Relaxed structures from a DFT study of Cu at the Σ11 (113)[1-10] symmetric tilt grain boundary in fcc Ir

They can include metastable forms and reference structures, such as a clean host or a free molecule. Learned potentials proposed many of the starting structures, and made any amorphous part.

A bicrystal and its third vector (CuIr153), relaxed in r2SCAN:
154
Lattice="9.5158 -4.5086 0.0003 0 9.0173 -0.0003 0.0002 -0.0009 25.7444" pbc="T T T"
Ir 7.478 -2.276 0
Ir 0.681 2.233 -0.001
Ir 3.398 2.234 -0.001
Ir 6.117 2.232 0
Ir 2.04 6.743 0
Ir 2.04 0.204 1.289
Ir 4.759 0.206 1.292
Ir 7.478 0.205 1.292
Ir 0.68 4.715 1.291
Ir 3.4 4.715 1.291
Ir 6.118 4.714 1.292
Ir 8.837 4.715 1.292
Ir 6.118 -1.836 2.342
Ir 8.836 -1.836 2.341
Ir 2.04 2.672 2.339
Ir 4.76 2.672 2.341
Ir 7.478 2.673 2.341
Ir 0.68 7.18 2.339
Ir 3.4 7.18 2.339
Ir 0.68 0.62 3.554
Ir 3.4 0.62 3.554
Ir 6.119 0.622 3.556
Ir 8.837 0.622 3.556
Ir 2.04 5.128 3.557
Ir 4.759 5.131 3.556
Ir 7.477 5.131 3.556
Ir 4.76 -1.437 4.695
Ir 7.483 -1.436 4.706
Ir 0.681 3.071 4.691
Ir 3.399 3.071 4.691
Ir 6.112 3.072 4.705
Ir 8.836 3.071 4.694
Ir 2.04 7.581 4.695
Ir 8.839 -3.482 5.859
Ir 2.04 1.027 5.862
Ir 4.756 1.026 5.859
Ir 7.478 1.025 5.862
Ir 0.682 5.534 5.864
Ir 3.398 5.534 5.864
Ir 6.118 5.534 5.862
Ir 3.4 -1.028 7.015
Ir 6.118 -1.024 7.014
Ir 8.838 -1.025 7.018
Ir 2.04 3.482 7.021
Ir 4.757 3.484 7.017
Ir 7.478 3.485 7.014
Ir 0.68 7.989 7.014
Ir 7.484 -3.079 8.188
Ir 0.684 1.442 8.182
Ir 3.396 1.442 8.182
Ir 6.112 1.43 8.187
Ir 8.836 1.437 8.184
Ir 4.76 5.946 8.184
Ir 2.04 5.952 8.204
Ir 2.04 -0.618 9.332
Ir 4.754 -0.622 9.322
Ir 7.479 -0.619 9.319
Ir 0.686 3.891 9.318
Ir 3.394 3.891 9.318
Ir 6.117 3.889 9.319
Ir 8.841 3.886 9.321
Ir 6.119 -2.671 10.535
Ir 8.853 -2.655 10.537
Ir 2.04 1.835 10.531
Ir 7.477 1.837 10.535
Ir 4.743 1.854 10.537
Ir 0.678 6.35 10.531
Ir 3.402 6.35 10.531
Ir 0.675 -0.2 11.588
Ir 3.405 -0.2 11.588
Ir 6.121 -0.198 11.579
Ir 8.84 -0.207 11.576
Cu 2.04 4.313 11.589
Ir 4.756 4.302 11.576
Ir 7.475 4.311 11.579
Ir 4.753 -2.246 12.862
Ir 7.479 -2.234 12.871
Ir 0.678 2.283 12.869
Ir 3.402 2.283 12.869
Ir 6.117 2.275 12.871
Ir 8.843 2.263 12.862
Ir 2.04 6.794 12.884
Ir 2.04 4.309 14.139
Ir 0.677 -0.208 14.161
Ir 3.404 -0.208 14.162
Ir 6.118 -0.21 14.161
Ir 8.843 -0.209 14.152
Ir 4.753 4.3 14.152
Ir 7.479 4.299 14.16
Ir 6.119 -2.675 15.206
Ir 8.838 -2.674 15.208
Ir 2.04 1.841 15.184
Ir 4.758 1.835 15.208
Ir 7.477 1.834 15.206
Ir 0.684 6.346 15.199
Ir 3.396 6.346 15.2
Ir 2.04 -0.623 16.424
Ir 4.76 -0.622 16.424
Ir 7.478 -0.621 16.42
Ir 0.683 3.887 16.417
Ir 3.398 3.887 16.417
Ir 6.118 3.888 16.419
Ir 8.836 3.887 16.424
Ir 7.479 -3.073 17.561
Ir 0.683 1.434 17.56
Ir 3.397 1.434 17.56
Ir 6.117 1.436 17.56
Ir 8.838 1.436 17.56
Ir 2.04 5.944 17.559
Ir 4.758 5.945 17.56
Ir 3.4 -1.027 18.729
Ir 6.12 -1.029 18.729
Ir 8.843 -1.027 18.72
Ir 2.04 3.482 18.724
Ir 4.754 3.482 18.72
Ir 7.476 3.48 18.729
Ir 0.68 7.99 18.728
Ir 8.837 -3.484 19.881
Ir 2.04 1.024 19.882
Ir 4.759 1.024 19.88
Ir 7.478 1.023 19.881
Ir 0.681 5.533 19.882
Ir 3.399 5.533 19.882
Ir 6.119 5.532 19.881
Ir 4.759 -1.44 21.05
Ir 7.478 -1.439 21.049
Ir 0.68 3.069 21.049
Ir 3.401 3.069 21.049
Ir 6.118 3.069 21.049
Ir 8.837 3.068 21.05
Ir 2.04 7.577 21.051
Ir 0.681 0.619 22.188
Ir 3.4 0.619 22.188
Ir 6.118 0.619 22.187
Ir 8.837 0.619 22.187
Ir 2.04 5.127 22.188
Ir 4.76 5.127 22.187
Ir 7.479 5.128 22.187
Ir 6.119 -1.839 23.407
Ir 8.838 -1.838 23.404
Ir 2.04 2.67 23.402
Ir 4.759 2.67 23.404
Ir 7.478 2.669 23.406
Ir 0.681 7.178 23.404
Ir 3.4 7.178 23.404
Ir 2.04 0.204 24.452
Ir 4.759 0.203 24.453
Ir 7.478 0.203 24.454
Ir 0.68 4.712 24.453
Ir 3.4 4.712 24.453
Ir 6.119 4.711 24.454
Ir 8.837 4.711 24.453
Ir 8.838 2.232 25.74
Ir 4.758 6.741 25.74

A bicrystal and its third vector (CuIr65), relaxed in r2SCAN:
66
Lattice="4.0782 -4.5086 0 4.0782 4.5086 0 -0.0001 0 25.7223" pbc="T T T"
Ir 4.759 -2.275 -0.002
Ir 3.4 2.233 -0.002
Ir 6.118 2.229 0.003
Ir 2.04 0.209 1.295
Ir 4.758 0.206 1.295
Ir 7.478 0.205 1.295
Ir 3.398 -1.835 2.342
Ir 6.118 -1.835 2.343
Ir 4.76 2.673 2.343
Ir 0.681 0.62 3.558
Ir 3.399 0.62 3.558
Ir 6.118 0.622 3.558
Ir 2.04 -1.435 4.716
Ir 4.758 -1.436 4.692
Ir 3.4 3.072 4.692
Ir 3.399 -3.482 5.863
Ir 2.04 1.028 5.864
Ir 4.76 1.026 5.863
Ir 3.404 -1.023 7.016
Ir 6.118 -1.027 7.02
Ir 4.754 3.486 7.016
Ir 4.761 -3.066 8.186
Ir 3.398 1.443 8.186
Ir 6.118 1.426 8.21
Ir 2.04 -0.616 9.32
Ir 4.76 -0.614 9.32
Ir 7.477 -0.614 9.32
Ir 3.412 -2.645 10.53
Ir 2.04 1.833 10.522
Ir 4.746 1.864 10.53
Ir 0.689 -0.199 11.574
Ir 3.392 -0.199 11.574
Cu 6.118 -0.187 11.578
Ir 4.754 -2.232 12.849
Ir 3.404 2.276 12.849
Ir 2.04 -2.221 12.876
Ir 0.669 -0.205 14.141
Ir 3.41 -0.205 14.141
Ir 6.118 -0.201 14.124
Ir 3.395 -2.669 15.185
Ir 2.04 1.843 15.169
Ir 4.763 1.84 15.185
Ir 2.04 -0.617 16.399
Ir 4.761 -0.617 16.403
Ir 7.474 -0.617 16.403
Ir 4.762 -3.07 17.54
Ir 3.396 1.438 17.54
Ir 6.118 1.438 17.539
Ir 3.403 -1.024 18.701
Ir 6.118 -1.024 18.709
Ir 4.755 3.485 18.701
Ir 3.399 -3.48 19.861
Ir 2.04 1.024 19.862
Ir 4.759 1.029 19.861
Ir 2.04 -1.437 21.032
Ir 4.757 -1.437 21.032
Ir 3.4 3.071 21.032
Ir 0.681 0.62 22.167
Ir 3.399 0.619 22.167
Ir 6.118 0.62 22.166
Ir 3.401 -1.836 23.385
Ir 6.118 -1.837 23.383
Ir 4.757 2.673 23.385
Ir 2.039 0.204 24.433
Ir 4.758 0.205 24.434
Ir 7.478 0.205 24.434

A bicrystal and its third vector (CuIr21), relaxed in r2SCAN:
22
Lattice="2.7188 0 0.0001 1.3594 4.5086 0 0.0008 -0.0003 25.625" pbc="T T T"
Ir 0.679 2.235 -0.001
Ir 2.038 0.215 1.302
Ir 2.038 2.678 2.347
Ir 0.679 0.627 3.56
Ir 3.398 3.078 4.713
Ir 2.038 1.029 5.866
Ir 2.038 3.484 7.012
Ir 0.679 1.436 8.211
Ir 3.398 3.902 9.31
Ir 2.039 1.865 10.518
Cu 2.038 4.32 11.523
Ir 3.399 2.277 12.783
Ir 2.04 4.3 14.037
Ir 2.04 1.838 15.08
Ir 3.4 3.892 16.316
Ir 0.681 1.434 17.449
Ir 2.04 3.482 18.604
Ir 2.04 1.03 19.771
Ir 3.399 3.072 20.939
Ir 0.681 0.622 22.07
Ir 2.04 2.675 23.294
Ir 2.04 0.207 24.34
